Relaxed surfaces of SbAs3Sn2 (P-3m1)

Miller indices refer to the conventional cell with roughly a = 4.1 Å, c = 9.9 Å. A slab's termination, or an adsorbate's site, needn't be the most stable one. Unless it was free, the lattice is the bulk crystal's, which may come from another functional.

A (01-12) slab (15 As, 5 Sb and 10 Sn atoms), relaxed in r2SCAN+rVV10:
30
Lattice="4.0656 0 0 0 12.1632 0 0 0 25.7844" pbc="T T F"
Sb 0 0.01 7.246
As 2.033 2.073 7.201
As 2.033 6.117 7.166
As 2.033 10.144 7.204
Sn 0 4.096 7.264
Sn 0 8.117 7.274
As 0 0.005 9.961
Sb 2.033 2.073 9.968
As 0 4.1 10.022
Sn 2.033 6.116 9.958
As 0 8.131 10.041
Sn 2.033 10.145 9.975
Sn 0 0.019 12.916
As 2.033 2.028 12.9
Sb 0 4.077 12.892
As 2.033 6.125 12.884
Sn 0 8.135 12.868
As 2.033 10.158 12.892
As 0 0.023 15.744
Sn 2.033 2.037 15.826
As 0 4.053 15.762
Sb 2.033 6.081 15.817
As 0 8.149 15.824
Sn 2.033 10.171 15.81
Sn 0 0.037 18.511
Sn 0 4.058 18.52
Sb 0 8.144 18.539
As 2.033 2.036 18.619
As 2.033 6.081 18.583
As 2.033 10.173 18.58

A (01-13) slab (30 As, 10 Sb and 20 Sn atoms), relaxed in r2SCAN+rVV10:
60
Lattice="4.0656 0 0 0 28.9777 0 0 0 26.3301" pbc="T T F"
Sb 0 0.1 7.326
As 2.033 27.313 7.504
As 0 12.355 7.673
Sn 0 24.937 7.99
As 2.033 23.063 8.132
Sn 2.033 10.7 8.245
As 0 8.522 8.336
Sn 0 21.069 8.748
Sn 2.033 6.675 9.013
As 2.033 18.962 8.951
As 0 4.729 9.111
Sb 0 17.084 9.452
Sb 2.033 2.615 9.616
As 2.033 14.909 9.925
As 0 0.694 9.95
Sn 0 13.104 10.265
Sn 2.033 27.557 10.303
As 0 25.671 10.704
Sn 2.033 23.531 10.846
Sn 0 9.096 11.032
As 2.033 11.013 10.966
As 0 21.563 11.48
Sb 2.033 19.592 11.624
As 2.033 7.189 11.701
Sb 0 5.145 11.822
As 0 17.494 12.119
As 2.033 3.131 12.239
Sn 2.033 15.572 12.534
Sn 0 1.159 12.875
As 0 13.661 13.165
As 2.033 28.15 13.165
Sn 0 26.164 13.455
Sn 2.033 11.751 13.796
As 2.033 24.192 14.091
As 0 9.829 14.211
Sb 0 22.178 14.508
As 2.033 20.134 14.63
Sb 2.033 7.731 14.706
As 0 5.759 14.85
Sn 0 18.227 15.298
As 2.033 16.309 15.364
Sn 2.033 3.792 15.484
As 0 1.652 15.626
Sn 2.033 28.744 16.027
Sn 0 14.219 16.065
As 2.033 12.413 16.405
As 0 26.629 16.38
Sb 2.033 24.708 16.714
Sb 0 10.239 16.879
As 0 22.594 17.219
Sn 2.033 20.648 17.317
As 2.033 8.361 17.379
Sn 0 6.254 17.583
As 0 18.801 17.994
Sn 2.033 16.623 18.085
As 2.033 4.26 18.199
Sn 0 2.386 18.34
As 0 14.968 18.657
As 2.033 0.01 18.826
Sb 0 27.222 19.004

A (01-11) slab (30 As, 10 Sb and 20 Sn atoms), relaxed in r2SCAN+rVV10:
60
Lattice="4.0656 0 0 0 21.0479 0 0 0 30.87" pbc="T T F"
Sb 0 20.829 7.186
As 2.033 1.529 7.454
As 0 12.497 7.713
Sn 0 4.051 7.979
Sn 2.033 14.155 8.405
As 0 16.359 8.685
As 2.033 5.751 8.843
Sn 0 7.738 9.14
Sn 2.033 18.16 9.477
As 0 20.066 9.761
As 2.033 9.814 9.957
Sb 2.033 1.23 10.219
Sb 0 11.638 10.218
As 0 3.085 10.537
As 2.033 13.786 11.162
Sn 0 15.65 11.332
Sn 2.033 5.147 11.515
As 0 7.06 11.846
As 2.033 17.537 12.144
Sn 2.033 8.98 12.578
Sn 0 19.503 12.723
As 2.033 0.312 13.077
As 0 10.932 13.389
Sb 0 2.381 13.796
Sb 2.033 12.798 13.795
As 2.033 4.281 14.19
As 0 14.853 14.513
Sn 0 6.297 14.875
Sn 2.033 16.726 15.012
As 2.033 8.207 15.435
As 0 18.731 15.435
Sn 2.033 20.736 15.858
Sn 0 10.116 15.995
As 0 1.561 16.357
As 2.033 12.133 16.68
Sb 2.033 3.615 17.075
Sb 0 14.033 17.074
As 0 5.482 17.481
As 2.033 16.101 17.793
Sn 0 17.958 18.147
Sn 2.033 7.434 18.292
As 2.033 19.924 18.726
As 0 9.354 19.024
Sn 2.033 11.267 19.355
Sn 0 0.764 19.538
As 2.033 2.628 19.708
As 0 13.328 20.333
Sb 0 4.776 20.652
Sb 2.033 15.184 20.651
As 2.033 6.6 20.913
As 0 17.395 21.109
Sn 2.033 19.302 21.393
Sn 0 8.675 21.73
As 2.033 10.662 22.027
As 0 0.055 22.185
Sn 2.033 2.259 22.465
Sn 0 12.363 22.891
As 0 3.916 23.157
As 2.033 14.884 23.416
Sb 0 16.632 23.684

A (12-32) slab (24 As, 8 Sb and 16 Sn atoms), relaxed in r2SCAN+rVV10:
48
Lattice="10.7185 0 0 -3.0842 10.3048 0 0 0 23.2865" pbc="T T F"
As 3.099 9.078 7.03
As 1.688 2.141 7.112
As 7.722 5.592 7.12
Sb -0.744 3.897 7.205
Sn 5.357 7.283 7.236
Sn 3.92 0.445 7.37
As 5.45 2.484 8.401
As 0.781 5.793 8.421
As 6.879 9.313 8.4
Sn 7.573 0.579 8.539
Sb -1.654 7.472 8.497
Sn 3.036 4.027 8.585
Sn 2.393 8.041 9.43
Sb 0.894 1.113 9.455
As 9.238 2.846 9.547
Sn 6.939 4.569 9.529
As 4.63 6.252 9.681
As 0.066 9.692 9.772
Sn 4.68 1.461 10.844
Sb 0.041 4.826 10.879
As 8.421 6.564 10.938
Sn 6.155 8.321 10.886
As 2.323 3.109 11.031
As 3.789 9.927 11.014
As 6.159 3.476 12.272
As 1.527 6.839 12.349
As 7.625 10.295 12.256
Sn 8.352 1.637 12.443
Sn 3.792 5.082 12.4
Sb -0.812 8.577 12.407
As -0.837 3.712 13.514
As 5.317 7.151 13.605
As 3.793 0.252 13.739
Sb 1.419 1.985 13.831
Sn 3.008 8.834 13.757
Sn 7.554 5.362 13.856
Sn 5.459 2.519 14.748
Sn 6.911 9.377 14.702
Sb 0.883 5.931 14.79
As 7.581 0.614 14.885
As 3.068 4.09 14.886
As -1.552 7.61 14.866
Sn 9.112 2.653 15.917
Sn 4.591 6.12 16.05
Sb -0.027 9.506 16.081
As 0.625 0.957 16.174
As 2.225 7.811 16.166
As 6.849 4.325 16.257
